Relaxed structures: amorphous Fe40Co35B25

A learned potential made each cell by melting and quenching, and DFT then relaxed it at 0 K.

A cell of the glass, with its volume free (25 B, 35 Co and 40 Fe atoms), relaxed in r2SCAN:
100
Lattice="9.9721 0 0 0 9.9721 0 0 0 9.9721" pbc="T T T"
Co 1.548 1.188 0.076
B 6.305 3.499 0.091
Fe 8.334 3.588 0.449
B 0.299 9.517 0.378
Fe 7.605 7.732 0.499
Co 2.34 5.121 0.63
Fe 4.901 1.999 0.7
Co 0.846 7.44 0.681
Fe 6.554 0.09 0.759
Co 9.009 1.234 1.001
Fe 6.517 5.359 1.208
B 4.424 6.154 1.173
Fe 0.714 3.293 1.376
B 0.613 5.541 1.527
B 9.096 6.602 1.461
Fe 5.085 8.029 1.596
Fe 2.506 9.247 1.582
Co 9.186 8.823 1.984
Co 2.913 2.324 2.13
Fe 6.84 2.684 2.092
Co 4.249 4.377 2.187
Fe 2.659 6.903 2.157
B 7.098 8.691 2.193
Co 4.751 0.332 2.404
Co 0.962 0.813 2.388
Co 8.866 4.734 2.394
Co 7.529 6.855 2.733
Co 7.451 0.482 3.002
Co 1.959 4.679 3.127
Co 9.187 2.274 3.205
Co 0.221 6.735 3.206
B 1.264 2.577 3.343
B 3.677 8.478 3.261
Fe 4.826 6.472 3.42
B 9.372 0.211 3.455
Fe 4.832 2.564 3.582
Fe 6.46 4.655 3.766
Fe 5.974 8.581 3.819
Fe 1.21 8.798 3.771
Fe 2.964 0.633 4.073
B 8.262 3.767 4.088
Co 8.579 8.496 4.37
Fe 2.503 6.817 4.484
Co 7.027 2.225 4.634
Fe 0.328 4.079 4.691
Co 4.029 4.669 4.717
Co 8.559 5.779 4.663
B 7.106 7.113 4.683
Co 5.312 0.586 4.752
Fe 2.58 2.916 4.905
Fe 0.592 1.187 4.969
B 7.409 0.262 5.079
B 8.983 2.562 5.251
Fe 4.121 8.417 5.28
Fe 0.458 7.01 5.639
B 4.063 6.402 5.715
Co 6.054 5.974 5.795
Co 5.405 3.402 6.004
Co 7.761 4.059 6.064
Co 6.634 8.671 6.089
Co 2.028 9.228 6.149
B 3.844 0.388 6.158
B 2.379 1.361 6.285
Fe 2.049 5.055 6.265
Fe 9.342 9.337 6.434
Co 8.208 1.429 6.67
Fe 8.24 6.958 6.739
Fe 5.859 1.023 6.916
Fe 0.69 2.652 6.887
Co 9.714 5.06 6.928
Fe 2.752 7.178 7.165
B 1.102 0.647 7.256
Fe 3.172 3.308 7.298
B 0.814 8.065 7.321
B 6.907 2.86 7.406
Fe 4.544 5.558 7.523
B 6.228 7.093 7.485
Fe 4.573 8.738 7.683
Fe 3.377 1.02 8.153
Co 8.79 3.303 8.155
Fe 6.858 4.892 8.271
Co 5.179 2.862 8.42
Fe 7.013 9.135 8.369
B 2.753 5.203 8.526
Fe 0.971 6.366 8.488
Co 9.562 0.763 8.559
B 7.572 6.967 8.649
Co 9.332 8.19 8.737
Co 1.018 4.019 8.798
Fe 1.77 9.091 8.821
B 5.427 0.751 8.931
Co 7.216 1.709 9.136
Fe 5.579 7.063 9.426
B 9.911 2.436 9.586
Co 8.932 5.72 9.579
Fe 3.2 7.177 9.64
Fe 4.566 4.711 9.707
Co 2.937 2.989 9.754
Fe 4.131 9.527 9.925
B 8.47 9.615 9.906

A cell of the glass, with its volume free (25 B, 35 Co and 40 Fe atoms), relaxed in r2SCAN:
100
Lattice="9.9531 0 0 0 9.9531 0 0 0 9.9531" pbc="T T T"
B 1.363 7.239 0.115
Co 9.944 8.746 0.073
Fe 7.634 9.662 0.162
B 5.457 6.593 0.39
Co 2.585 9.058 0.372
B 4.183 0.83 0.494
Co 2.783 4.102 0.511
Fe 6.745 2.506 0.67
Co 5.124 4.632 0.75
Fe 2.309 1.655 0.762
Fe 7.42 5.383 0.772
Co 3.377 6.638 0.758
Co 4.953 8.562 0.79
Fe 9.483 1.414 0.865
B 1.004 0.05 1.199
Fe 9.343 6.897 1.506
B 9.449 4.853 1.638
Fe 5.877 0.513 1.739
Fe 6.974 7.751 1.713
Fe 0.812 3.236 1.758
Fe 4.432 2.638 1.968
Fe 1.539 5.755 2
B 7.865 1.093 2.071
B 3.69 5.121 2.08
B 3.437 8.132 2.137
Fe 1.418 8.204 2.189
Co 8.4 3.296 2.307
B 6.401 4.009 2.273
Fe 3.477 0.276 2.382
Co 9.136 9.279 2.421
B 2.453 2.172 2.761
Fe 5.55 5.965 2.794
Co 1.19 0.73 2.99
Co 2.678 3.986 3.223
Fe 7.977 5.616 3.228
Fe 5.031 8.538 3.268
Fe 6.658 2.264 3.423
B 8.212 7.745 3.458
B 5.1 0.803 3.597
Co 3.213 6.553 3.586
Fe 7.104 9.686 3.625
Fe 0.322 4.872 3.78
Co 0.15 7.184 3.858
Co 9.019 1.281 3.952
Co 4.964 3.912 3.971
B 0.445 9.147 4.038
Fe 2.602 8.802 4.222
Co 0.986 2.696 4.446
Fe 3.301 1.596 4.625
Co 6.644 7.323 4.7
Fe 8.467 3.604 4.808
B 6.751 5.196 4.863
B 5.38 1.875 4.961
B 4.303 7.706 5.038
Fe 1.06 0.56 5.436
Fe 2.616 4.619 5.405
Co 4.82 5.734 5.404
B 1.063 6.127 5.425
Fe 8.627 8.946 5.371
Co 5.25 9.695 5.356
Fe 8.753 6.226 5.712
Fe 7.44 1.355 5.792
Co 6.322 3.451 5.933
Co 0.852 8.114 5.913
Co 0.488 4.274 6.217
Fe 2.883 6.816 6.526
Fe 3.057 9.509 6.467
Co 9.621 2.043 6.588
B 7.345 7.685 6.671
Co 2.397 2.349 6.755
Fe 5.28 7.739 6.78
Fe 4.833 1.653 6.92
Co 6.621 5.755 6.923
B 9.916 9.665 6.997
Fe 4.369 4.033 7.055
Co 8.255 3.976 7.198
Co 6.974 9.61 7.299
B 4.898 9.621 7.475
B 1.197 0.789 7.633
Fe 0.64 6.37 7.576
Co 8.878 8.203 7.875
Co 2.283 4.565 8.025
Fe 7.107 2.061 8.221
B 0.051 4.389 8.159
Co 1.524 8.574 8.179
Fe 3.147 0.675 8.543
Co 9.12 0.774 8.533
Co 4.431 5.822 8.553
Co 8.491 5.875 8.646
Fe 3.942 8.144 8.641
Co 6.403 4.291 8.714
B 2.413 6.525 8.802
Fe 1.103 2.628 8.895
Fe 6.527 7.537 8.862
Co 5.597 0.446 9.153
Fe 4.291 2.781 9.207
B 1.12 0.456 9.402
Co 8.869 3.532 9.681
Fe 0.727 5.205 9.868
B 8.277 7.592 9.861

A cell of the glass, with its volume free (25 B, 35 Co and 40 Fe atoms), relaxed in r2SCAN:
100
Lattice="9.9456 0 0 0 9.9456 0 0 0 9.9456" pbc="T T T"
Co 6.417 4.505 0.104
B 3.28 2.019 0.151
B 0.211 2.5 0.359
Fe 0.591 4.593 0.38
Fe 2.094 8.356 0.46
Fe 2.729 5.859 0.747
Fe 8.278 3.391 1.006
Co 4.042 3.781 1.068
Co 5.244 6.122 1.081
Fe 5.683 8.844 1.057
Fe 7.557 6.678 1.165
Co 0.441 6.793 1.251
Fe 6.081 2.516 1.371
Fe 9.602 9.077 1.357
Co 1.937 2.561 1.63
Fe 7.385 0.564 1.877
Fe 4.145 1.181 2.032
B 0.163 3.419 1.98
Co 3.827 7.768 2.082
Co 1.896 0.149 2.198
Co 9.62 1.49 2.186
B 7.465 8.461 2.177
Fe 9.034 5.125 2.368
B 1.645 8.142 2.484
B 5.955 7.277 2.569
Co 1.572 4.879 2.678
B 3.143 3.465 2.928
Fe 6.562 4.959 2.893
Co 4.056 5.313 2.949
B 6.042 1.344 3.25
Co 7.74 2.717 3.381
Fe 0.025 7.073 3.453
Co 5.019 3.056 3.605
Co 6.01 9.142 3.572
B 0.801 0.947 3.669
Fe 8.722 9.365 3.69
Co 7.555 7.135 3.776
Fe 3.476 9.217 3.751
Fe 2.45 6.814 3.858
Co 2.659 1.799 3.963
Fe 0.492 3.19 4.024
B 9.158 1.372 4.343
Fe 4.974 6.953 4.496
B 5.209 4.813 4.591
Fe 8.618 5.065 4.593
Fe 1.144 8.995 4.578
Co 4.748 0.986 4.794
Fe 3.099 4.179 4.966
Fe 7.102 0.946 5.111
Fe 0.993 5.463 5.222
B 7.435 8.624 5.227
Co 6.791 3.856 5.398
B 3.378 7.994 5.38
B 4.97 8.974 5.513
Co 9.209 7.415 5.61
Fe 1.03 1.316 5.67
B 3.198 6.288 5.737
B 3.001 2.16 5.92
Fe 8.838 2.764 5.912
Fe 6.848 6.499 6.044
Co 2.969 9.869 6.028
Co 8.974 9.835 6.244
Fe 5.074 2.618 6.394
Fe 4.842 5.124 6.565
Co 1.746 7.627 6.554
Fe 1.175 3.397 6.74
B 1.04 9.559 6.808
Co 8.712 5.077 6.906
B 0.348 6.257 7.042
Co 4.467 7.597 7.097
B 3.36 3.553 7.185
Co 6.799 8.9 7.154
Co 4.984 0.373 7.311
Fe 2.421 5.385 7.393
Fe 7.297 1.777 7.459
Co 6.744 4.256 7.799
Co 8.617 7.443 7.813
Co 0.258 1.346 7.901
Fe 2.863 1.572 7.923
B 8.266 0.026 8.155
B 0.479 4.848 8.195
Fe 2.64 9.088 8.223
B 2.85 7.008 8.491
Co 9.148 3.302 8.561
Fe 6.43 6.728 8.68
B 5.484 8.794 8.748
Fe 0.146 9.081 8.702
Co 4.956 2.653 8.879
Fe 4.347 5.175 8.88
Fe 0.92 6.729 8.894
Fe 2.234 3.564 9.113
B 7.137 2.707 9.306
Fe 6.305 0.719 9.387
Co 8.612 5.556 9.362
Co 4.247 7.606 9.621
Co 7.68 8.782 9.738
Co 4.03 0.175 9.782
Co 8.605 1.208 9.793
B 9.161 7.479 9.801
Fe 1.41 0.838 9.938

A cell of the glass, with its volume free (25 B, 35 Co and 40 Fe atoms), relaxed in r2SCAN:
100
Lattice="9.9722 0 0 0 9.9722 0 0 0 9.9722" pbc="T T T"
Co 1.172 9.851 0.436
B 1.824 5.446 0.485
Co 3.994 8.926 0.467
B 1.795 1.979 0.58
Fe 3.948 5.461 0.585
Fe 9.313 1.626 0.704
Co 6.593 1.822 0.753
Co 6.162 7.448 0.785
Fe 2.109 7.573 1.01
Fe 7.996 9.333 0.954
Fe 0.67 3.768 1.104
Co 0.054 6.169 1.061
B 9.866 8.181 1.067
B 5.679 5.634 1.523
Co 3.647 1.156 1.602
Co 7.699 5.329 1.573
Co 5.827 9.866 1.686
Fe 3.128 3.368 1.885
Co 8.097 3.119 2.086
Co 5.561 3.683 2.06
B 7.887 1.033 2.241
Co 1.156 1.636 2.444
Co 8.344 7.399 2.414
Fe 4.337 7.501 2.352
Co 2.347 5.618 2.481
Fe 9.684 9.683 2.542
B 6.398 8.167 2.674
B 4.388 5.254 2.781
Fe 2.449 9.349 2.769
B 9.838 3.101 3.013
B 1.47 3.877 3.084
Fe 9.725 5.174 3.1
Co 6.252 6.203 3.283
B 4.435 2.353 3.397
Fe 0.545 7.539 3.406
B 2.593 7.343 3.5
Fe 6.51 1.928 3.6
Co 7.42 9.569 3.555
Fe 4.758 0.201 3.722
B 8.029 5.841 3.936
Co 8.986 1.543 4.027
Co 2.647 1.627 4.145
B 3.831 8.397 4.232
Fe 8.16 3.795 4.384
Fe 3.221 3.98 4.353
Co 4.085 6.297 4.527
Fe 5.67 4.022 4.627
Fe 0.837 9.853 4.643
Fe 5.81 8.044 4.722
Co 0.681 3.51 4.832
Fe 1.6 5.775 4.797
Fe 8.246 7.694 4.805
B 3.069 9.843 4.87
Co 4.667 2.071 5.521
Fe 2.22 8.11 5.466
Fe 6.369 0.261 5.585
B 0.174 7.988 5.6
B 2.364 2.687 5.806
Co 9.269 5.585 5.769
Co 6.613 5.919 5.753
Fe 8.679 9.738 5.964
Fe 0.461 1.694 6.092
Co 7.465 2.164 6.161
B 7.524 4.19 6.246
B 5.055 7.06 6.48
Co 4.357 9.038 6.472
Fe 2.692 0.769 6.709
Fe 3.779 5.36 6.666
Co 1.564 4.256 6.94
Fe 1.235 6.734 7.029
B 3.319 7.328 7.019
Fe 9.238 3.501 7.181
Fe 6.776 8.268 7.216
Co 5.85 3.794 7.316
Co 8.979 7.506 7.286
Fe 0.651 9.455 7.299
B 8.967 1.295 7.444
Fe 3.563 2.977 7.439
B 7.352 0.47 7.54
Fe 5.417 1.3 7.744
B 5.7 5.818 7.663
Fe 7.815 5.442 7.855
Fe 2.586 8.682 8.421
Co 4.807 7.455 8.548
B 4.426 9.622 8.473
Fe 0.688 2.033 8.639
B 4.376 4.753 8.575
Fe 7.598 2.349 8.746
Co 2.674 6.167 8.732
Fe 0.342 5.219 8.791
Co 8.826 9.728 8.79
Co 3.04 1.149 9.139
Co 0.532 7.747 9.12
Co 6.373 9.49 9.202
Fe 2.44 3.746 9.37
Co 6.197 5.088 9.591
Fe 8.236 7.113 9.637
Fe 4.823 2.956 9.698
Co 8.57 4.149 9.777
B 4.922 0.779 9.878
